Relaxed structures: Pmmn CuTe(001) on P21 Te2O5(100)

6 cells of CuTe(001) on 2 of Te2O5(100), with [010] along [001]; the film is strained by −0.8% and −2.3% in the plane and +1.6% along its normal. The learned potential PET-MAD placed the film on the substrate, for up to three pairs of terminations. DFT then relaxed up to 6 Å on each side of the interface, with the rest of the substrate held and the rest of the film rigid, and the same atoms of each slab alone.

The interface (24 Cu, 80 O and 56 Te atoms), relaxed in r2SCAN+rVV10:
160
Lattice="0 7.9026 0 -9.3615 0 0 0 0 48" pbc="T T F"
O -7.658 5.208 7.045
O -2.977 5.208 7.045
O -8.434 2.917 8.236
O -3.753 2.917 8.236
Te -7.564 4.562 8.703
Te -2.884 4.562 8.703
Te -9.271 1.402 9.258
Te -4.59 1.402 9.258
O -6.532 6.149 9.26
O -1.852 6.149 9.26
O -7.582 0.601 9.424
O -2.901 0.601 9.424
O -6.271 3.527 9.727
O -1.591 3.527 9.727
O -8.712 5.089 10.165
O -4.031 5.089 10.165
O -5.264 0.105 10.798
O -0.583 0.105 10.798
O -8.875 2.457 10.839
O -4.194 2.457 10.839
Te -6.937 7.148 10.842
Te -2.256 7.148 10.842
Te -5.196 3.996 11.357
Te -0.515 3.996 11.357
O -6.058 5.565 11.869
O -1.377 5.565 11.869
O -6.308 2.798 12.398
O -1.627 2.798 12.398
O -8.628 4.26 12.79
O -3.948 4.26 12.79
O -8.377 1.481 13.431
O -3.696 1.481 13.431
Te -7.526 3.074 13.87
Te -2.845 3.074 13.87
O -6.583 4.661 14.371
O -1.902 4.661 14.371
O -7.709 6.994 14.54
O -3.029 6.994 14.54
Te -9.352 7.883 14.455
Te -4.672 7.883 14.455
O -6.297 2.071 15.011
O -1.616 2.071 15.011
O -8.637 3.552 15.4
O -3.957 3.552 15.4
O -5.369 6.532 15.871
O -0.688 6.532 15.871
O -8.923 0.962 16.04
O -4.242 0.962 16.04
Te -7.012 5.642 15.957
Te -2.331 5.642 15.957
Te -5.186 2.549 16.542
Te -0.505 2.549 16.542
O -6.036 4.142 16.981
O -1.356 4.142 16.981
O -6.311 1.407 17.607
O -1.63 1.407 17.607
O -8.651 2.811 17.988
O -3.97 2.811 17.988
O -8.377 0.075 18.614
O -3.696 0.075 18.614
Te -7.526 1.668 19.053
Te -2.845 1.668 19.053
O -6.583 3.255 19.555
O -1.902 3.255 19.555
Te -9.352 6.478 19.638
Te -4.672 6.478 19.638
O -7.709 5.588 19.724
O -3.029 5.588 19.724
O -6.297 0.666 20.195
O -1.616 0.666 20.195
O -8.637 2.146 20.584
O -3.957 2.146 20.584
Te -7.012 4.237 21.14
Te -2.331 4.237 21.14
O -5.369 5.126 21.055
O -0.688 5.126 21.055
O -8.923 7.459 21.224
O -4.242 7.459 21.224
Te -5.186 1.143 21.725
Te -0.505 1.143 21.725
O -6.036 2.736 22.164
O -1.356 2.736 22.164
O -1.592 0 22.855
O -6.254 7.891 22.857
O -8.615 1.427 23.145
O -3.942 1.444 23.142
O -8.366 6.624 23.816
O -3.702 6.626 23.823
Te -7.516 0.302 24.256
Te -2.864 0.314 24.258
O -6.582 1.886 24.745
O -1.9 1.887 24.742
O -7.859 4.115 24.709
O -3.186 4.134 24.724
Te -0.078 5.129 24.797
Te -4.766 5.153 24.829
O -1.712 7.207 25.534
O -6.388 7.21 25.568
O -4.029 0.848 25.746
O -8.706 0.861 25.744
O -5.507 3.822 26.238
O -0.836 3.828 26.223
Te -7.152 2.93 26.264
Te -2.48 2.924 26.256
O -8.943 6.035 26.382
O -4.263 6.036 26.431
Te -0.491 7.773 26.925
Te -5.194 7.767 27.01
O -6.28 1.457 27.353
O -1.579 1.452 27.354
O -6.713 6.554 28.542
O -1.732 6.162 28.975
Te -3.514 6.325 29.912
Te -3.533 2.5 30
Te -0.37 2.535 30.02
Te -0.07 6.342 30.034
Te -6.65 2.575 30.106
Te -6.362 6.519 30.399
Cu -3.224 0.472 31.527
Cu -0.391 0.462 31.587
Cu -3.285 4.43 31.672
Cu -0.362 4.503 31.746
Cu -6.878 0.666 31.79
Cu -6.855 4.426 31.83
Cu -4.927 2.48 32.209
Cu -1.775 2.469 32.303
Cu -1.817 6.426 32.289
Cu -8.436 2.507 32.375
Cu -4.404 6.448 32.601
Cu -8.241 6.485 32.552
Te -1.969 0.494 33.94
Te -5.088 0.58 33.91
Te -5.061 4.404 33.926
Te -1.935 4.454 33.98
Te -8.211 0.589 34.073
Te -8.162 4.465 34.093
Te -6.636 2.512 37.164
Te -3.515 2.512 37.164
Te -0.395 2.512 37.164
Te -6.636 6.463 37.164
Te -3.515 6.463 37.164
Te -0.395 6.463 37.164
Cu -6.623 0.536 38.824
Cu -3.502 0.536 38.824
Cu -0.382 0.536 38.824
Cu -6.623 4.488 38.824
Cu -3.502 4.488 38.824
Cu -0.382 4.488 38.824
Cu -8.189 2.505 39.394
Cu -5.069 2.505 39.394
Cu -1.948 2.505 39.394
Cu -8.189 6.456 39.394
Cu -5.069 6.456 39.394
Cu -1.948 6.456 39.394
Te -8.194 0.529 41.061
Te -5.074 0.529 41.061
Te -1.953 0.529 41.061
Te -8.194 4.48 41.061
Te -5.074 4.48 41.061
Te -1.953 4.48 41.061

The strained slab of Pmmn CuTe(001) alone (24 Cu and 24 Te atoms), relaxed in r2SCAN+rVV10:
48
Lattice="0 7.9026 0 -9.3615 0 0 0 0 24" pbc="T T F"
Te -6.595 2.501 6.555
Te -3.474 2.5 6.554
Te -0.351 2.5 6.552
Te -6.592 6.452 6.555
Te -3.472 6.451 6.554
Te -0.348 6.451 6.553
Cu -6.583 0.525 8.226
Cu -3.47 0.525 8.227
Cu -0.362 0.522 8.223
Cu -6.586 4.474 8.227
Cu -3.465 4.473 8.226
Cu -0.366 4.478 8.225
Cu -8.165 2.501 8.79
Cu -5.027 2.5 8.792
Cu -1.908 2.499 8.792
Cu -8.154 6.452 8.789
Cu -5.027 6.45 8.791
Cu -1.923 6.453 8.791
Te -8.155 0.526 10.451
Te -5.035 0.526 10.454
Te -1.911 0.526 10.454
Te -8.153 4.478 10.45
Te -5.035 4.477 10.453
Te -1.911 4.478 10.453
Te -6.596 2.509 13.55
Te -3.476 2.509 13.55
Te -0.355 2.509 13.55
Te -6.596 6.461 13.55
Te -3.476 6.461 13.55
Te -0.355 6.461 13.55
Cu -6.584 0.534 15.211
Cu -3.463 0.534 15.211
Cu -0.343 0.534 15.211
Cu -6.584 4.485 15.211
Cu -3.463 4.485 15.211
Cu -0.343 4.485 15.211
Cu -8.15 2.502 15.78
Cu -5.029 2.502 15.78
Cu -1.909 2.502 15.78
Cu -8.15 6.453 15.78
Cu -5.029 6.453 15.78
Cu -1.909 6.453 15.78
Te -8.155 0.526 17.448
Te -5.035 0.526 17.448
Te -1.914 0.526 17.448
Te -8.155 4.478 17.448
Te -5.035 4.478 17.448
Te -1.914 4.478 17.448
